Relaxed structures from a DFT study of HCOOH adsorbed on Rh(111)

They can include metastable forms and reference structures, such as a clean host or a free molecule. Learned potentials proposed many of the starting structures, and made any amorphous part.

A slab (CH2O2Rh64), relaxed in rev-vdW-DF2 with the first 32 atoms held:
69
Lattice="10.7803 0 0 -5.3901 9.336 0 0 0 25" pbc="T T F"
Rh 0 1.556 6
Rh 2.695 1.556 6
Rh 5.39 1.556 6
Rh 8.085 1.556 6
Rh -1.347 3.89 6
Rh 1.347 3.89 6
Rh 4.043 3.89 6
Rh 6.738 3.89 6
Rh -2.695 6.224 6
Rh 0 6.224 6
Rh 2.695 6.224 6
Rh 5.39 6.224 6
Rh -4.043 8.558 6
Rh -1.348 8.558 6
Rh 1.348 8.558 6
Rh 4.043 8.558 6
Rh 1.347 0.778 8.2
Rh 4.043 0.778 8.2
Rh 6.738 0.778 8.2
Rh 9.433 0.778 8.2
Rh 0 3.112 8.2
Rh 2.695 3.112 8.2
Rh 5.39 3.112 8.2
Rh 8.085 3.112 8.2
Rh -1.347 5.446 8.2
Rh 1.347 5.446 8.2
Rh 4.043 5.446 8.2
Rh 6.738 5.446 8.2
Rh -2.695 7.78 8.2
Rh 0 7.78 8.2
Rh 2.695 7.78 8.2
Rh 5.39 7.78 8.2
Rh 2.689 0.014 10.386
Rh 5.382 0.005 10.363
Rh 8.08 0.003 10.365
Rh 10.778 0.001 10.36
Rh -1.349 2.337 10.361
Rh 1.351 2.332 10.392
Rh 4.028 2.332 10.386
Rh 6.729 2.337 10.364
Rh -0.004 4.668 10.361
Rh 2.692 4.669 10.36
Rh 5.383 4.669 10.364
Rh 8.081 4.67 10.365
Rh -1.355 7.007 10.364
Rh 1.342 7.005 10.365
Rh 4.036 7.005 10.367
Rh 6.733 7.007 10.364
Rh -0.032 1.556 12.526
Rh 5.401 1.56 12.524
Rh 8.078 1.562 12.53
Rh -1.36 3.897 12.532
Rh 1.331 3.917 12.526
Rh 4.04 3.909 12.524
Rh 6.73 3.896 12.531
Rh -2.704 6.227 12.531
Rh -0.009 6.227 12.53
Rh 2.686 6.23 12.532
Rh 5.382 6.228 12.532
Rh -1.346 8.546 12.524
Rh -4.061 8.55 12.524
Rh 1.341 8.562 12.53
Rh 4.033 8.562 12.532
Rh 2.685 1.561 12.64
H 0.822 2.623 14.54
O 2.9 1.429 14.775
O 1.032 2.496 15.532
C 2.159 1.848 15.671
H 2.43 1.685 16.727

A slab (CH2O2Rh64), relaxed in rev-vdW-DF2 with the first 32 atoms held:
69
Lattice="10.7803 0 0 -5.3901 9.336 0 0 0 25" pbc="T T F"
Rh 0 1.556 6
Rh 2.695 1.556 6
Rh 5.39 1.556 6
Rh 8.085 1.556 6
Rh -1.347 3.89 6
Rh 1.347 3.89 6
Rh 4.043 3.89 6
Rh 6.738 3.89 6
Rh -2.695 6.224 6
Rh 0 6.224 6
Rh 2.695 6.224 6
Rh 5.39 6.224 6
Rh -4.043 8.558 6
Rh -1.348 8.558 6
Rh 1.348 8.558 6
Rh 4.043 8.558 6
Rh 1.347 0.778 8.2
Rh 4.043 0.778 8.2
Rh 6.738 0.778 8.2
Rh 9.433 0.778 8.2
Rh 0 3.112 8.2
Rh 2.695 3.112 8.2
Rh 5.39 3.112 8.2
Rh 8.085 3.112 8.2
Rh -1.347 5.446 8.2
Rh 1.347 5.446 8.2
Rh 4.043 5.446 8.2
Rh 6.738 5.446 8.2
Rh -2.695 7.78 8.2
Rh 0 7.78 8.2
Rh 2.695 7.78 8.2
Rh 5.39 7.78 8.2
Rh 0 0.01 10.368
Rh 2.688 0.016 10.374
Rh 5.385 0.003 10.363
Rh 8.084 0.005 10.365
Rh -1.344 2.336 10.364
Rh 1.335 2.332 10.37
Rh 4.015 2.326 10.394
Rh 6.73 2.336 10.367
Rh -0.001 4.664 10.373
Rh 2.671 4.658 10.395
Rh 5.375 4.664 10.359
Rh 8.083 4.663 10.358
Rh -1.354 7.005 10.362
Rh 1.343 7.005 10.363
Rh 4.036 7.007 10.364
Rh 6.729 7.012 10.366
Rh 5.406 1.557 12.53
Rh 8.087 1.56 12.531
Rh -1.387 3.906 12.519
Rh 4.053 3.9 12.526
Rh 6.726 3.895 12.528
Rh -2.709 6.221 12.525
Rh -0.014 6.244 12.524
Rh 2.7 6.243 12.532
Rh 5.38 6.222 12.528
Rh -4.048 8.533 12.525
Rh -1.338 8.538 12.524
Rh 1.348 8.561 12.529
Rh 4.036 8.57 12.532
Rh 2.721 1.522 12.593
Rh -0.002 1.574 12.647
Rh 1.325 3.927 12.569
O 2.05 1.313 14.544
C 0.873 1.905 14.518
O 1.006 3.378 14.678
H 1.881 3.513 15.105
H 0.13 1.554 15.26

A slab (CH2O2Rh64), relaxed in rev-vdW-DF2 with the first 32 atoms held:
69
Lattice="10.7803 0 0 -5.3901 9.336 0 0 0 25" pbc="T T F"
Rh 0 1.556 6
Rh 2.695 1.556 6
Rh 5.39 1.556 6
Rh 8.085 1.556 6
Rh -1.347 3.89 6
Rh 1.347 3.89 6
Rh 4.043 3.89 6
Rh 6.738 3.89 6
Rh -2.695 6.224 6
Rh 0 6.224 6
Rh 2.695 6.224 6
Rh 5.39 6.224 6
Rh -4.043 8.558 6
Rh -1.348 8.558 6
Rh 1.348 8.558 6
Rh 4.043 8.558 6
Rh 1.347 0.778 8.2
Rh 4.043 0.778 8.2
Rh 6.738 0.778 8.2
Rh 9.433 0.778 8.2
Rh 0 3.112 8.2
Rh 2.695 3.112 8.2
Rh 5.39 3.112 8.2
Rh 8.085 3.112 8.2
Rh -1.347 5.446 8.2
Rh 1.347 5.446 8.2
Rh 4.043 5.446 8.2
Rh 6.738 5.446 8.2
Rh -2.695 7.78 8.2
Rh 0 7.78 8.2
Rh 2.695 7.78 8.2
Rh 5.39 7.78 8.2
Rh 2.69 0.002 10.361
Rh 5.385 0.002 10.363
Rh 8.079 0.002 10.363
Rh 10.775 0.003 10.365
Rh 1.34 2.339 10.364
Rh 4.037 2.338 10.365
Rh 6.731 2.338 10.366
Rh 9.428 2.338 10.363
Rh -0.006 4.68 10.384
Rh 2.687 4.673 10.364
Rh 5.384 4.671 10.365
Rh 8.081 4.672 10.363
Rh -1.346 7.001 10.384
Rh 1.334 7.001 10.384
Rh 4.035 7.006 10.364
Rh 6.734 7.006 10.361
Rh -0.008 1.559 12.532
Rh 2.686 1.56 12.531
Rh 5.382 1.562 12.533
Rh 8.077 1.561 12.532
Rh -1.364 3.884 12.524
Rh 1.349 3.88 12.526
Rh 4.037 3.893 12.532
Rh 6.728 3.894 12.533
Rh -2.723 6.225 12.524
Rh 2.705 6.228 12.526
Rh 5.383 6.23 12.531
Rh -4.052 8.563 12.533
Rh -1.363 8.582 12.524
Rh 1.345 8.575 12.524
Rh 4.036 8.563 12.532
Rh -0.008 6.229 12.616
O 0.057 6.197 14.82
H -1.709 7.173 15.246
C -0.786 6.667 15.576
O -0.671 6.612 16.899
H 0.17 6.152 17.113

A slab (CH2O2Rh64), relaxed in rev-vdW-DF2 with the first 32 atoms held:
69
Lattice="10.7803 0 0 -5.3901 9.336 0 0 0 25" pbc="T T F"
Rh 0 1.556 6
Rh 2.695 1.556 6
Rh 5.39 1.556 6
Rh 8.085 1.556 6
Rh -1.347 3.89 6
Rh 1.347 3.89 6
Rh 4.043 3.89 6
Rh 6.738 3.89 6
Rh -2.695 6.224 6
Rh 0 6.224 6
Rh 2.695 6.224 6
Rh 5.39 6.224 6
Rh -4.043 8.558 6
Rh -1.348 8.558 6
Rh 1.348 8.558 6
Rh 4.043 8.558 6
Rh 1.347 0.778 8.2
Rh 4.043 0.778 8.2
Rh 6.738 0.778 8.2
Rh 9.433 0.778 8.2
Rh 0 3.112 8.2
Rh 2.695 3.112 8.2
Rh 5.39 3.112 8.2
Rh 8.085 3.112 8.2
Rh -1.347 5.446 8.2
Rh 1.347 5.446 8.2
Rh 4.043 5.446 8.2
Rh 6.738 5.446 8.2
Rh -2.695 7.78 8.2
Rh 0 7.78 8.2
Rh 2.695 7.78 8.2
Rh 5.39 7.78 8.2
Rh 8.073 0.007 10.362
Rh 1.341 2.338 10.361
Rh 4.036 2.336 10.362
Rh 6.733 2.345 10.365
Rh 9.422 2.343 10.358
Rh -2.696 4.687 10.389
Rh -0.012 4.675 10.366
Rh 2.688 4.673 10.361
Rh 5.391 4.675 10.365
Rh -4.037 7.003 10.373
Rh -1.355 7 10.375
Rh 1.337 7.008 10.362
Rh 4.041 7.006 10.364
Rh -5.39 9.335 10.358
Rh -2.695 9.332 10.372
Rh -0.025 9.327 10.401
Rh -0.013 1.563 12.521
Rh 2.68 1.585 12.524
Rh 5.388 1.577 12.526
Rh 8.075 1.563 12.527
Rh -1.347 3.858 12.549
Rh 1.352 3.888 12.53
Rh 4.036 3.896 12.526
Rh 6.716 3.899 12.535
Rh 0.046 6.222 12.542
Rh 2.691 6.229 12.526
Rh 5.356 6.226 12.532
Rh -4.1 8.593 12.527
Rh 1.353 8.566 12.528
Rh 4.024 8.567 12.527
Rh -1.339 8.595 12.592
Rh -2.736 6.262 12.712
H -1.35 5.395 13.522
C -2.708 7.206 14.45
O -1.922 8.18 14.623
O -3.385 6.739 15.505
H -3.145 7.287 16.287

A slab (CH2O2Rh64), relaxed in rev-vdW-DF2 with the first 32 atoms held:
69
Lattice="10.7803 0 0 -5.3901 9.336 0 0 0 25" pbc="T T F"
Rh 0 1.556 6
Rh 2.695 1.556 6
Rh 5.39 1.556 6
Rh 8.085 1.556 6
Rh -1.347 3.89 6
Rh 1.347 3.89 6
Rh 4.043 3.89 6
Rh 6.738 3.89 6
Rh -2.695 6.224 6
Rh 0 6.224 6
Rh 2.695 6.224 6
Rh 5.39 6.224 6
Rh -4.043 8.558 6
Rh -1.348 8.558 6
Rh 1.348 8.558 6
Rh 4.043 8.558 6
Rh 1.347 0.778 8.2
Rh 4.043 0.778 8.2
Rh 6.738 0.778 8.2
Rh 9.433 0.778 8.2
Rh 0 3.112 8.2
Rh 2.695 3.112 8.2
Rh 5.39 3.112 8.2
Rh 8.085 3.112 8.2
Rh -1.347 5.446 8.2
Rh 1.347 5.446 8.2
Rh 4.043 5.446 8.2
Rh 6.738 5.446 8.2
Rh -2.695 7.78 8.2
Rh 0 7.78 8.2
Rh 2.695 7.78 8.2
Rh 5.39 7.78 8.2
Rh 2.694 0.006 10.362
Rh 5.387 0.001 10.356
Rh 8.076 0.004 10.361
Rh 10.775 0.006 10.363
Rh 1.348 2.338 10.365
Rh 4.048 2.332 10.376
Rh 6.725 2.331 10.371
Rh 9.421 2.338 10.367
Rh -0.005 4.67 10.368
Rh 2.713 4.656 10.404
Rh 5.386 4.666 10.358
Rh 8.058 4.656 10.4
Rh -1.35 7.003 10.361
Rh 1.342 7.002 10.362
Rh 4.039 7.005 10.361
Rh 6.733 7.005 10.363
Rh -0.009 1.57 12.533
Rh 2.662 1.553 12.528
Rh 8.101 1.554 12.524
Rh -1.357 3.898 12.537
Rh 1.336 3.897 12.535
Rh -2.688 6.247 12.529
Rh -0.006 6.233 12.53
Rh 2.674 6.253 12.53
Rh 5.38 6.283 12.518
Rh -4.046 8.572 12.528
Rh -1.357 8.57 12.525
Rh 1.337 8.57 12.527
Rh 4.032 8.573 12.526
Rh 5.38 1.533 12.626
Rh 4.033 3.93 12.585
Rh 6.728 3.937 12.589
O 5.357 3.675 14.268
C 5.39 2.345 14.575
H 7.27 2.41 14.969
H 4.468 1.971 15.05
O 6.473 1.937 15.307
